Relaxed structures from a DFT study of S on Si's site at the double Shockley stacking fault (6,2) on (0001) in SiC (P63mc); 4H polytype

They can include metastable forms, forms that only their symmetry keeps from distorting, and reference structures, such as a clean host or a free molecule. Many lattices were held, and may come from another functional. Learned potentials proposed many of the starting structures, and made any amorphous part.

A periodic cell with the fault and a point defect at one site (144 C, 1 S and 143 Si atoms), relaxed in r2SCAN:
288
Lattice="9.2277 -5.3276 0 0 10.6552 0 -1.538 0.8879 30.1994" pbc="T T T"
Si 9.224 -5.325 0.006
Si 4.61 -2.661 0.006
Si 7.685 -2.661 0.006
Si 3.072 0.002 0.005
Si 6.148 0.002 0.006
Si 9.223 0.003 0.006
Si 1.534 2.666 0.006
Si 4.61 2.665 0.006
Si 7.686 2.666 0.006
Si 3.072 5.33 0.006
Si 6.147 5.33 0.006
Si 1.534 7.994 0.006
C 4.613 -2.663 1.892
C 7.688 -2.663 1.892
C -0.001 0 1.892
C 3.075 0.001 1.891
C 6.15 0 1.892
C 1.537 2.664 1.892
C 4.613 2.664 1.892
C 7.689 2.664 1.892
C -0.001 5.328 1.892
C 3.075 5.328 1.892
C 6.15 5.328 1.892
C 1.537 7.992 1.892
Si 7.689 -4.439 2.524
Si 3.075 -1.775 2.524
Si 6.151 -1.776 2.524
Si 1.537 0.888 2.524
Si 4.613 0.888 2.524
Si 7.689 0.888 2.524
Si -0.001 3.552 2.524
Si 3.075 3.552 2.524
Si 6.151 3.552 2.524
Si 1.537 6.216 2.524
Si 4.613 6.216 2.524
Si -0.001 8.879 2.524
C 7.691 -4.441 4.416
C 3.078 -1.777 4.416
C 6.154 -1.777 4.416
C 1.54 0.887 4.416
C 4.615 0.887 4.416
C 7.691 0.887 4.416
C 0.002 3.551 4.416
C 3.078 3.551 4.416
C 6.154 3.551 4.416
C 1.54 6.215 4.416
C 4.616 6.215 4.416
C 0.002 8.878 4.416
Si 4.616 -2.665 5.041
Si 7.692 -2.665 5.041
Si 0.002 -0.001 5.041
Si 3.078 -0.001 5.041
Si 6.154 -0.001 5.041
Si 1.54 2.663 5.041
Si 4.616 2.663 5.041
Si 7.692 2.663 5.041
Si 0.002 5.327 5.041
Si 3.078 5.327 5.041
Si 6.154 5.326 5.041
Si 1.54 7.99 5.041
C 4.617 -2.666 6.927
C 7.694 -2.666 6.927
C 0.004 -0.002 6.927
C 3.079 -0.002 6.927
C 6.156 -0.002 6.927
C 1.542 2.662 6.927
C 4.618 2.662 6.927
C 7.693 2.662 6.927
C 0.004 5.326 6.927
C 3.08 5.326 6.927
C 6.155 5.326 6.927
C 1.541 7.989 6.927
Si 6.156 -3.554 7.559
Si 1.542 -0.89 7.559
Si 4.618 -0.89 7.559
Si 7.694 -0.89 7.559
Si 0.005 1.773 7.559
Si 3.08 1.774 7.559
Si 6.156 1.774 7.56
Si 1.542 4.437 7.559
Si 4.618 4.438 7.56
Si 7.694 4.437 7.559
Si 0.004 7.101 7.56
Si 3.08 7.101 7.56
C 6.158 -3.555 9.451
C 1.544 -0.892 9.452
C 4.62 -0.891 9.451
C 7.696 -0.892 9.451
C 0.007 1.772 9.451
C 3.083 1.772 9.452
C 6.158 1.773 9.452
C 1.544 4.436 9.451
C 4.62 4.437 9.452
C 7.696 4.436 9.451
C 0.006 7.1 9.452
C 3.082 7.1 9.452
Si 4.621 -2.668 10.076
Si 7.698 -2.668 10.075
Si 0.007 -0.004 10.077
Si 3.083 -0.004 10.077
Si 6.159 -0.004 10.076
Si 1.545 2.66 10.077
Si 4.621 2.661 10.078
Si 7.696 2.66 10.078
Si 0.007 5.324 10.078
Si 3.082 5.324 10.078
Si 6.159 5.324 10.078
Si 1.544 7.987 10.078
C 4.623 -2.669 11.962
C 7.7 -2.67 11.961
C 0.009 -0.005 11.964
C 3.085 -0.005 11.963
C 6.161 -0.005 11.962
C 1.548 2.659 11.964
C 4.623 2.66 11.965
C 7.698 2.659 11.965
C 0.008 5.322 11.965
C 3.084 5.322 11.965
C 6.161 5.323 11.965
C 1.546 7.985 11.965
Si 7.7 -4.445 12.591
Si 3.085 -1.782 12.591
Si 6.163 -1.782 12.587
Si 1.548 0.882 12.591
Si 4.624 0.883 12.591
Si 7.698 0.883 12.591
Si 0.01 3.546 12.591
Si 3.085 3.546 12.593
Si 6.162 3.548 12.594
Si 1.546 6.209 12.594
Si 4.622 6.211 12.591
Si 0.009 8.874 12.593
C 7.702 -4.446 14.479
C 3.089 -1.784 14.476
C 6.168 -1.785 14.47
C 1.55 0.881 14.478
C 4.628 0.881 14.476
C 7.701 0.882 14.478
C 0.012 3.544 14.479
C 3.087 3.544 14.481
C 6.165 3.547 14.483
C 1.548 6.206 14.483
C 4.624 6.209 14.478
C 0.013 8.874 14.481
Si 6.163 -3.558 15.103
Si 1.555 -0.895 15.106
Si 4.631 -0.898 15.101
Si 7.7 -0.894 15.103
Si 0.013 1.768 15.102
Si 3.091 1.764 15.106
Si 6.163 1.769 15.107
Si 1.548 4.429 15.109
Si 4.625 4.434 15.108
Si 7.704 4.436 15.109
Si 0.01 7.097 15.108
Si 3.087 7.097 15.107
C 1.559 -0.894 16.992
C 4.636 -0.901 16.971
C 7.703 -0.893 16.99
C 0.012 1.769 16.997
C 3.092 1.761 16.993
C 6.164 1.772 16.995
C 1.546 4.425 17.007
C 4.625 4.433 16.994
C 7.706 4.44 17.007
C 0.011 7.097 16.994
C 3.086 7.095 16.995
C 6.163 7.095 16.99
Si 4.626 -2.667 17.62
Si 7.691 -2.664 17.617
Si 0.033 -0.006 17.597
Si 3.104 -0.016 17.649
Si 6.161 -0.009 17.62
Si 1.56 2.638 17.597
Si 4.623 2.655 17.622
Si 7.702 2.66 17.621
Si 0.005 5.323 17.624
Si 3.086 5.319 17.621
Si 6.159 5.325 17.624
Si 1.55 7.988 17.622
C 7.674 -2.655 19.5
C 3.169 -0.054 19.468
C 6.177 0.008 19.507
C 1.51 2.699 19.513
C 4.623 2.654 19.508
C 7.7 2.681 19.508
C 0 5.34 19.511
C 3.066 5.31 19.508
C 6.141 5.322 19.511
C 1.551 7.989 19.508
C 4.619 7.966 19.507
C -0.044 10.662 19.513
Si 6.138 -1.768 20.124
Si 3.092 -1.75 20.111
Si 4.599 0.861 20.11
Si 7.693 0.898 20.132
Si 3.107 3.541 20.138
Si 6.153 3.551 20.134
Si 1.54 6.215 20.134
Si 4.607 6.208 20.132
Si 0.025 8.858 20.138
Si 7.648 -4.412 20.151
Si -0.045 3.574 20.151
S 1.101 1.141 20.31
C 3.074 -1.775 22.011
C 6.143 -1.771 22.019
C 1.501 0.909 22.049
C 4.612 0.889 22.011
C 7.684 0.899 22.021
C -0.016 3.573 22.032
C 3.066 3.551 22.017
C 6.145 3.555 22.02
C 1.532 6.219 22.02
C 4.601 6.215 22.021
C 7.663 6.219 22.032
C -0.004 8.888 22.017
Si 4.604 -0.882 22.645
Si 3.097 1.782 22.637
Si 6.144 1.78 22.646
Si 3.068 7.108 22.646
Si 1.543 9.746 22.637
Si 7.673 -0.872 22.657
Si -0.053 1.806 22.665
Si 1.526 4.449 22.654
Si 4.609 4.444 22.651
Si 7.676 4.445 22.654
Si -0.006 7.105 22.652
Si 6.13 7.11 22.657
C 1.527 -0.873 24.53
C 4.605 -0.883 24.541
C 7.676 -0.878 24.548
C 3.058 1.778 24.53
C 6.14 1.782 24.542
C 1.527 4.445 24.546
C 4.603 4.444 24.543
C 7.679 4.446 24.546
C -0.009 7.111 24.544
C 3.065 7.11 24.542
C 6.137 7.11 24.548
C -0.023 1.789 24.554
Si 3.068 -1.768 25.164
Si 6.14 -1.769 25.171
Si 1.52 0.898 25.166
Si 4.603 0.891 25.164
Si 7.678 0.896 25.17
Si -0.014 3.562 25.175
Si 3.064 3.557 25.165
Si 6.141 3.556 25.169
Si 1.529 6.222 25.169
Si 4.601 6.221 25.17
Si 7.674 6.222 25.175
Si -0.011 8.887 25.165
C 3.066 -1.77 27.051
C 6.143 -1.771 27.057
C 1.529 0.893 27.052
C 4.604 0.893 27.051
C 7.681 0.894 27.056
C -0.009 3.559 27.059
C 3.068 3.554 27.052
C 6.144 3.557 27.055
C 1.53 6.22 27.056
C 4.604 6.219 27.056
C 7.679 6.22 27.059
C -0.006 8.885 27.052
Si 4.605 -2.659 27.687
Si 7.681 -2.659 27.69
Si -0.008 0.005 27.687
Si 3.068 0.005 27.685
Si 6.143 0.005 27.687
Si 1.529 2.668 27.687
Si 4.606 2.668 27.687
Si 7.683 2.669 27.687
Si -0.008 5.334 27.69
Si 3.068 5.331 27.687
Si 6.142 5.332 27.69
Si 1.531 7.996 27.687
C 4.609 -2.661 29.579
C 7.685 -2.661 29.581
C -0.004 0.003 29.58
C 3.071 0.002 29.578
C 6.147 0.003 29.579
C 1.533 2.666 29.58
C 4.609 2.666 29.579
C 7.686 2.667 29.579
C -0.005 5.331 29.581
C 3.071 5.329 29.579
C 6.147 5.33 29.581
C 1.534 7.994 29.579

A periodic cell with the fault and a point defect at one site (144 C, 1 S and 143 Si atoms), relaxed in r2SCAN:
288
Lattice="9.2277 -5.3276 0 0 10.6552 0 -1.538 0.8879 30.1994" pbc="T T T"
Si 4.612 -2.661 0.004
Si 7.688 -2.662 0.002
Si 6.149 0.001 0.004
Si 4.62 2.666 0.002
Si 7.695 2.667 0.004
Si 0.003 5.323 0.004
Si 3.077 5.323 0.004
Si 6.158 5.329 0.004
Si 1.54 7.987 0.003
C 4.607 -2.653 1.895
C 7.692 -2.665 1.897
C 3.101 -0.014 1.852
C 6.14 0.002 1.895
S 1.54 0.887 1.928
C 1.54 2.69 1.851
C 4.615 2.663 1.897
C 7.701 2.674 1.895
C 0.008 5.314 1.896
C 3.073 5.314 1.896
C 6.168 5.329 1.895
C 1.54 7.992 1.897
C -0.021 10.642 1.852
Si 6.148 -1.773 2.541
Si 7.692 0.887 2.537
Si 6.159 3.554 2.541
Si 1.54 6.209 2.541
Si 4.616 6.215 2.538
Si 7.687 -4.422 2.563
Si 4.621 0.906 2.563
Si -0.016 3.546 2.563
Si 3.096 3.546 2.563
Si 0.015 8.866 2.563
Si 3.065 8.866 2.563
C 7.694 -4.438 4.437
C 3.074 -1.775 4.437
C 6.151 -1.775 4.429
C 4.613 0.889 4.437
C 7.691 0.887 4.427
C 0.001 3.548 4.437
C 3.077 3.548 4.437
C 6.155 3.552 4.429
C 1.54 6.213 4.429
C 4.615 6.215 4.427
C 0.004 8.88 4.437
C 1.539 0.888 4.525
Si 4.612 -2.661 5.059
Si 7.692 -2.665 5.063
Si 0.038 0.021 5.06
Si 3.04 0.021 5.059
Si 6.149 0.001 5.059
Si 1.539 2.62 5.06
Si 4.614 2.663 5.064
Si 7.694 2.666 5.059
Si 0.003 5.324 5.06
Si 3.076 5.324 5.06
Si 6.157 5.328 5.059
Si 1.539 7.992 5.064
C 4.616 -2.664 6.943
C 7.69 -2.664 6.945
C 6.153 -0.001 6.943
C 4.613 2.664 6.945
C 7.688 2.663 6.943
C 0 5.33 6.943
C 3.075 5.33 6.943
C 6.15 5.327 6.942
C 1.538 7.992 6.945
C 3.089 -0.007 6.958
C 1.538 2.679 6.958
C -0.013 10.648 6.958
Si 6.152 -3.553 7.575
Si 1.538 -0.882 7.575
Si 4.615 -0.888 7.58
Si 7.691 -0.888 7.575
Si 0.005 1.773 7.575
Si 3.071 1.773 7.575
Si 6.151 1.775 7.575
Si 1.538 4.441 7.58
Si 4.612 4.44 7.575
Si 7.689 4.44 7.58
Si -0.001 7.105 7.575
Si 3.076 7.105 7.575
C 1.537 -0.888 9.468
C 4.618 -0.891 9.472
C 7.69 -0.887 9.466
C -0.002 1.777 9.468
C 3.075 1.777 9.469
C 6.15 1.775 9.466
C 1.537 4.446 9.472
C 4.611 4.44 9.466
C 7.684 4.437 9.472
C -0.002 7.105 9.466
C 3.076 7.105 9.467
C 6.151 7.102 9.466
Si 4.615 -2.664 10.092
Si 7.69 -2.664 10.09
Si 3.076 -0.001 10.089
Si 6.152 -0.001 10.092
Si 1.537 2.666 10.089
Si 4.612 2.664 10.09
Si 7.687 2.664 10.092
Si -0.001 5.33 10.092
Si 3.074 5.33 10.092
Si 6.149 5.327 10.092
Si 1.537 7.993 10.09
Si -0.002 10.655 10.089
C 7.688 -2.663 11.977
C -0.002 0 11.976
C 3.075 0 11.976
C 6.152 0.001 11.978
C 1.537 2.665 11.976
C 4.613 2.665 11.976
C 7.689 2.663 11.978
C -0.002 5.329 11.978
C 3.075 5.329 11.978
C 6.15 5.328 11.978
C 1.537 7.991 11.977
C 4.613 7.991 11.978
Si 7.689 -4.439 12.601
Si 3.075 -1.775 12.601
Si 6.151 -1.775 12.602
Si 1.537 0.888 12.6
Si 4.613 0.888 12.601
Si 7.689 0.889 12.603
Si -0.001 3.552 12.601
Si 3.075 3.552 12.601
Si 6.151 3.552 12.602
Si 1.537 6.216 12.602
Si 4.613 6.216 12.603
Si -0.001 8.88 12.601
C 7.688 -4.439 14.488
C 3.074 -1.775 14.488
C 6.15 -1.775 14.489
C 1.537 0.889 14.488
C 4.613 0.889 14.488
C 7.689 0.889 14.49
C -0.001 3.553 14.488
C 3.075 3.553 14.488
C 6.151 3.553 14.489
C 1.537 6.216 14.489
C 4.612 6.216 14.49
C -0.001 8.88 14.489
Si 6.15 -3.551 15.113
Si 1.537 -0.887 15.112
Si 4.612 -0.887 15.112
Si 7.688 -0.887 15.113
Si -0.001 1.777 15.112
Si 3.074 1.777 15.112
Si 6.15 1.777 15.113
Si 1.537 4.44 15.112
Si 4.613 4.44 15.113
Si 7.688 4.441 15.112
Si -0.001 7.104 15.113
Si 3.074 7.104 15.113
C 6.151 -3.551 17
C 1.537 -0.887 16.999
C 4.613 -0.887 17
C 7.689 -0.887 17
C -0.001 1.777 16.999
C 3.075 1.776 16.999
C 6.151 1.776 17
C 1.537 4.44 17
C 4.613 4.44 17
C 7.689 4.44 17
C -0.001 7.104 17
C 3.075 7.104 17
Si 4.613 -2.663 17.623
Si 7.689 -2.663 17.624
Si -0.001 0.001 17.623
Si 3.075 0.001 17.623
Si 6.151 0.001 17.623
Si 1.537 2.664 17.623
Si 4.613 2.664 17.623
Si 7.689 2.664 17.623
Si -0.001 5.328 17.624
Si 3.075 5.328 17.623
Si 6.151 5.328 17.624
Si 1.537 7.992 17.623
C 4.613 -2.663 19.51
C 7.689 -2.663 19.511
C -0.001 0.001 19.511
C 3.075 0.001 19.51
C 6.151 0.001 19.51
C 1.537 2.665 19.511
C 4.613 2.665 19.51
C 7.689 2.665 19.51
C -0.001 5.329 19.511
C 3.075 5.329 19.51
C 6.151 5.328 19.511
C 1.537 7.992 19.51
Si 7.689 -4.439 20.134
Si 3.075 -1.775 20.133
Si 6.151 -1.775 20.134
Si 1.537 0.889 20.134
Si 4.613 0.889 20.133
Si 7.689 0.889 20.134
Si -0.001 3.553 20.134
Si 3.075 3.553 20.134
Si 6.151 3.553 20.134
Si 1.537 6.217 20.134
Si 4.613 6.217 20.134
Si -0.001 8.88 20.134
C 7.689 -4.438 22.02
C 3.075 -1.775 22.02
C 6.151 -1.774 22.02
C 1.537 0.889 22.02
C 4.613 0.889 22.02
C 7.689 0.889 22.02
C -0.001 3.553 22.02
C 3.076 3.553 22.02
C 6.152 3.553 22.02
C 1.538 6.217 22.02
C 4.613 6.217 22.02
C 0 8.88 22.02
Si 6.151 -3.55 22.649
Si 1.537 -0.887 22.649
Si 4.612 -0.886 22.648
Si 7.689 -0.887 22.649
Si -0.001 1.777 22.649
Si 3.076 1.777 22.649
Si 6.151 1.777 22.649
Si 1.538 4.441 22.649
Si 4.614 4.441 22.648
Si 7.689 4.441 22.649
Si -0.001 7.104 22.649
Si 3.075 7.105 22.649
C 6.151 -3.55 24.541
C 1.538 -0.888 24.541
C 4.612 -0.886 24.54
C 7.689 -0.887 24.541
C 0 1.777 24.541
C 3.077 1.778 24.541
C 6.152 1.777 24.54
C 1.539 4.441 24.541
C 4.616 4.442 24.541
C 7.69 4.44 24.541
C 0 7.103 24.541
C 3.076 7.105 24.54
Si 7.69 -4.439 25.162
Si 3.076 -1.776 25.164
Si 6.15 -1.773 25.162
Si 1.539 0.889 25.161
Si 4.615 0.89 25.164
Si 7.689 0.889 25.164
Si 0.001 3.553 25.162
Si 3.079 3.554 25.162
Si 6.153 3.552 25.164
Si 1.54 6.217 25.164
Si 4.614 6.217 25.164
Si 0.001 8.877 25.162
C 7.69 -4.44 27.048
C 6.149 -1.773 27.047
C 1.541 0.887 27.048
C 0.002 3.554 27.048
C 3.082 3.555 27.047
C 0.001 8.875 27.047
C 4.617 0.89 27.05
C 7.689 0.889 27.051
C 6.154 3.55 27.05
C 1.542 6.217 27.05
C 4.614 6.217 27.051
C 3.077 8.878 27.05
Si 4.614 -2.663 27.684
Si 7.685 -2.66 27.67
Si 3.083 -0.003 27.676
Si 6.153 0.001 27.684
Si 1.546 2.668 27.669
Si 4.616 2.665 27.684
Si 7.691 2.663 27.684
Si 0.002 5.334 27.676
Si 3.078 5.329 27.684
Si 6.148 5.325 27.676
Si 1.54 7.991 27.684
Si 0.002 10.649 27.67
C 4.613 -2.663 29.582
C 7.679 -2.656 29.558
C 3.084 -0.004 29.564
C 6.152 0.001 29.582
C 1.553 2.671 29.558
C 4.619 2.665 29.582
C 7.691 2.661 29.582
C 0.002 5.335 29.564
C 3.08 5.329 29.582
C 6.148 5.324 29.564
C 1.54 7.989 29.582
C 0.002 10.64 29.558
Si -1.533 0.889 30.151
Si 1.537 0.89 30.151
Si 0.002 3.548 30.151

A periodic cell with the fault and a point defect at one site (144 C, 1 S and 143 Si atoms), relaxed in r2SCAN:
288
Lattice="9.2277 -5.3276 0 0 10.6552 0 -1.538 0.8879 30.1994" pbc="T T T"
Si 4.612 -2.656 0.012
Si 7.692 -2.651 0.01
Si 6.148 0.014 0.009
Si 1.537 2.7 0.049
Si 4.609 2.677 0.01
Si 7.689 2.672 0.013
Si 0.002 5.341 0.008
Si 3.072 5.341 0.008
Si 6.154 5.342 0.01
Si 1.537 7.993 0.004
C 4.627 -2.671 1.898
C 7.693 -2.648 1.895
C 3.098 -0.042 1.892
C 6.127 0.004 1.897
C 4.61 2.679 1.896
C 7.676 2.657 1.898
C 1.538 2.787 1.857
C -0.024 5.35 1.893
C 3.099 5.35 1.893
C 6.175 5.331 1.898
C 1.537 7.973 1.885
C -0.023 10.613 1.892
Si 7.69 -4.405 2.535
Si 6.151 -1.773 2.526
Si 4.613 0.923 2.535
Si 7.676 0.889 2.523
Si 0.033 3.555 2.496
Si 3.042 3.556 2.497
Si 6.151 3.555 2.526
Si 1.537 6.2 2.512
Si 4.626 6.216 2.523
Si -0.001 8.832 2.538
Si 3.075 8.831 2.538
S 1.538 0.319 2.717
C 6.152 -1.784 4.421
C 1.538 0.83 4.428
C 4.605 0.882 4.423
C 7.682 0.878 4.419
C 6.151 3.544 4.421
C -0.006 3.551 4.403
C 3.082 3.551 4.403
C 1.537 6.205 4.412
C 4.621 6.206 4.419
C 7.698 6.21 4.423
C -0.012 8.852 4.427
C 3.087 8.852 4.427
Si 7.697 -2.663 5.041
Si 6.152 -0.01 5.044
Si 7.677 2.644 5.049
Si 1.538 2.68 4.987
Si 4.606 2.664 5.041
Si -0.003 5.319 5.034
Si 3.077 5.319 5.034
Si 6.151 5.317 5.043
Si 1.537 7.973 5.045
Si 4.625 7.972 5.049
Si 3.108 -0.048 5.072
Si -0.034 10.607 5.073
C 7.69 -2.672 6.928
C 3.076 -0.013 6.94
C 6.149 -0.009 6.931
C 1.537 2.64 6.896
C 4.612 2.656 6.928
C 7.686 2.651 6.935
C -0.001 5.317 6.924
C 3.076 5.318 6.924
C 6.153 5.318 6.931
C 1.537 7.979 6.931
C 4.616 7.979 6.935
C -0.002 10.642 6.94
Si 1.537 4.424 7.546
Si 4.619 -0.902 7.569
Si 7.69 -0.896 7.56
Si 0 1.77 7.555
Si 3.074 1.77 7.555
Si 6.148 1.766 7.564
Si 4.612 4.431 7.56
Si 7.683 4.425 7.569
Si -0.002 7.091 7.562
Si 3.076 7.091 7.562
Si 6.154 7.094 7.564
Si 1.537 9.75 7.568
C 0.001 1.769 9.449
C 3.074 1.769 9.449
C 1.538 4.428 9.443
C 4.614 -0.896 9.457
C 7.689 -0.895 9.453
C 6.15 1.768 9.455
C 4.614 4.433 9.453
C 7.689 4.431 9.457
C -0.001 7.095 9.454
C 3.075 7.095 9.454
C 6.153 7.096 9.456
C 1.538 9.758 9.456
Si 7.691 -2.671 10.078
Si 3.076 -0.006 10.08
Si 6.152 -0.007 10.081
Si 1.538 2.656 10.077
Si 4.612 2.657 10.078
Si 7.689 2.655 10.081
Si 0.001 5.318 10.076
Si 3.074 5.318 10.076
Si 6.151 5.321 10.081
Si 1.537 7.982 10.081
Si 4.614 7.983 10.081
Si 0 10.649 10.079
C 7.69 -2.669 11.965
C 3.076 -0.005 11.965
C 6.152 -0.005 11.966
C 1.538 2.659 11.964
C 4.613 2.658 11.965
C 7.689 2.658 11.966
C 0.001 5.322 11.963
C 3.075 5.322 11.964
C 6.151 5.322 11.966
C 1.538 7.986 11.966
C 4.614 7.986 11.966
C 0 10.651 11.965
Si 6.152 -1.781 12.593
Si 1.538 0.884 12.593
Si 4.614 0.883 12.594
Si 7.69 0.882 12.593
Si 0 3.547 12.593
Si 3.075 3.547 12.593
Si 6.151 3.547 12.593
Si 1.538 6.21 12.593
Si 4.613 6.21 12.593
Si 7.689 6.211 12.593
Si 0 8.875 12.593
Si 3.076 8.875 12.593
C 6.152 -1.779 14.48
C 1.538 0.886 14.48
C 4.614 0.885 14.48
C 7.69 0.885 14.48
C 0 3.549 14.479
C 3.076 3.549 14.48
C 6.152 3.549 14.48
C 1.538 6.213 14.48
C 4.613 6.213 14.48
C 7.69 6.213 14.48
C 0 8.877 14.48
C 3.076 8.877 14.48
Si 4.614 -0.89 15.107
Si 7.69 -0.89 15.107
Si 0 1.774 15.107
Si 3.076 1.774 15.107
Si 6.152 1.774 15.107
Si 1.538 4.438 15.107
Si 4.614 4.438 15.107
Si 7.689 4.438 15.107
Si 0 7.102 15.107
Si 3.076 7.101 15.107
Si 6.152 7.101 15.107
Si 1.538 9.766 15.107
C 6.152 -3.551 16.994
C 1.538 -0.887 16.994
C 4.614 -0.887 16.994
C 7.69 -0.887 16.994
C 0 1.777 16.994
C 3.076 1.776 16.994
C 6.152 1.777 16.994
C 1.538 4.44 16.994
C 4.614 4.44 16.994
C 7.69 4.44 16.994
C 0 7.104 16.994
C 3.076 7.104 16.994
Si 4.614 -2.663 17.621
Si 7.69 -2.663 17.621
Si 0 0.001 17.621
Si 3.076 0.001 17.621
Si 6.152 0.001 17.621
Si 1.538 2.665 17.621
Si 4.614 2.665 17.621
Si 7.69 2.665 17.621
Si 0 5.329 17.621
Si 3.076 5.329 17.621
Si 6.152 5.329 17.621
Si 1.538 7.993 17.621
C 4.613 -2.659 19.508
C 7.689 -2.659 19.508
C -0.001 0.005 19.508
C 3.075 0.005 19.508
C 6.151 0.005 19.508
C 1.537 2.668 19.508
C 4.613 2.668 19.508
C 7.689 2.669 19.508
C -0.001 5.332 19.508
C 3.075 5.332 19.508
C 6.151 5.332 19.508
C 1.537 7.996 19.508
Si 7.689 -4.434 20.135
Si 3.075 -1.771 20.135
Si 6.151 -1.771 20.135
Si 1.537 0.893 20.135
Si 4.613 0.893 20.135
Si 7.689 0.893 20.135
Si -0.001 3.557 20.135
Si 3.075 3.557 20.135
Si 6.151 3.557 20.135
Si 1.537 6.221 20.135
Si 4.613 6.221 20.135
Si -0.001 8.885 20.135
C 7.687 -4.431 22.021
C 3.074 -1.767 22.021
C 6.149 -1.767 22.02
C 1.536 0.896 22.021
C 4.611 0.897 22.021
C 7.687 0.897 22.021
C -0.002 3.56 22.02
C 3.074 3.56 22.02
C 6.149 3.561 22.021
C 1.536 6.225 22.021
C 4.612 6.224 22.02
C -0.002 8.888 22.021
Si 6.15 -3.542 22.653
Si 1.536 -0.879 22.653
Si 4.612 -0.878 22.653
Si 7.687 -0.879 22.652
Si -0.002 1.785 22.653
Si 3.073 1.785 22.653
Si 6.149 1.786 22.653
Si 1.536 4.449 22.652
Si 4.611 4.449 22.653
Si 7.687 4.449 22.653
Si -0.002 7.113 22.653
Si 3.075 7.113 22.653
C 6.15 -3.54 24.546
C 1.535 -0.876 24.546
C 4.612 -0.876 24.545
C 7.687 -0.876 24.543
C -0.003 1.788 24.545
C 3.073 1.788 24.546
C 6.147 1.789 24.545
C 1.536 4.452 24.543
C 4.611 4.452 24.545
C 7.687 4.452 24.546
C -0.003 7.115 24.545
C 3.075 7.116 24.545
Si 7.688 -4.427 25.171
Si 3.074 -1.763 25.171
Si 6.15 -1.763 25.171
Si 1.535 0.901 25.171
Si 4.61 0.9 25.172
Si 7.685 0.901 25.169
Si -0.002 3.565 25.169
Si 3.073 3.564 25.171
Si 6.148 3.565 25.172
Si 1.537 6.228 25.169
Si 4.612 6.228 25.172
Si -0.003 8.891 25.171
C 7.689 -4.423 27.059
C 3.075 -1.76 27.058
C 6.15 -1.761 27.057
C 1.535 0.905 27.059
C 4.61 0.902 27.06
C 7.684 0.904 27.051
C -0.002 3.571 27.052
C 3.074 3.567 27.057
C 6.148 3.568 27.059
C 1.54 6.232 27.051
C 4.614 6.23 27.06
C -0.002 8.894 27.057
Si 4.613 -2.649 27.691
Si 7.692 -2.642 27.691
Si -0.002 0.015 27.685
Si 3.071 0.015 27.692
Si 6.15 0.015 27.691
Si 1.532 2.685 27.691
Si 4.61 2.679 27.691
Si 7.686 2.677 27.688
Si -0.002 5.35 27.685
Si 3.074 5.342 27.691
Si 6.153 5.343 27.693
Si 1.538 8.005 27.688
C 4.614 -2.65 29.583
C 7.694 -2.64 29.581
C -0.002 0.013 29.585
C 3.067 0.015 29.595
C 6.147 0.014 29.584
C 1.531 2.687 29.581
C 4.612 2.678 29.583
C 7.685 2.679 29.578
C 3.078 5.341 29.584
C 6.159 5.344 29.596
C -0.001 5.356 29.559
C 1.54 8.006 29.578
Si -1.527 0.921 30.182
Si 1.525 0.921 30.181
